Relaxed point defects in InGeTe2 (R-3m)

Each is one defect in a periodic cell, named by the atoms that it adds and removes. Nearby atoms may have rearranged, and its site needn't be the most stable one. Unless it was free, the lattice is the bulk crystal's, which may come from another functional.

One interstitial H atom (Ge8HIn8Te16), relaxed in r2SCAN+rVV10 with the lattice free:
33
Lattice="4.2962 7.4411 0 0.0333 -14.9015 -0.0204 0.089 -24.8553 -14.009" pbc="T T T"
Te 0.369 -27.536 -12.393
Te 0.132 -34.794 -12.164
Te 2.24 -31.143 -12.164
Te 2.21 -23.638 -12.189
H 3.188 -19.242 -11.289
Ge 0.1 -29.836 -10.543
Ge 2.227 -26.152 -10.543
Ge 4.367 -14.961 -10.498
Ge 1.991 -18.551 -10.405
Te 2.187 -21.117 -8.838
Te 4.311 -17.438 -8.838
Te 2.181 -13.7 -8.84
Te 4.182 -9.894 -8.738
In 2.138 -23.596 -7.016
In 2.171 -16.202 -7.027
In 4.343 -12.44 -7.027
In 4.326 -5.017 -7.007
Te 2.196 -18.669 -5.188
Te 4.343 -14.948 -5.218
Te 2.177 -11.214 -5.188
Te 4.322 -7.498 -5.188
Ge 2.216 -13.72 -3.539
Ge 0.039 -9.968 -3.525
Ge 4.335 -9.982 -3.533
Ge 2.175 -6.269 -3.525
Te 0.078 -12.485 -1.892
Te 2.179 -8.737 -1.851
Te 2.177 -1.279 -1.866
Te 4.311 2.418 -1.866
In 2.299 -3.846 -0.144
In 0.013 -0.069 -0.002
In 4.304 -0.043 -0.026
In 2.181 3.687 -0.002
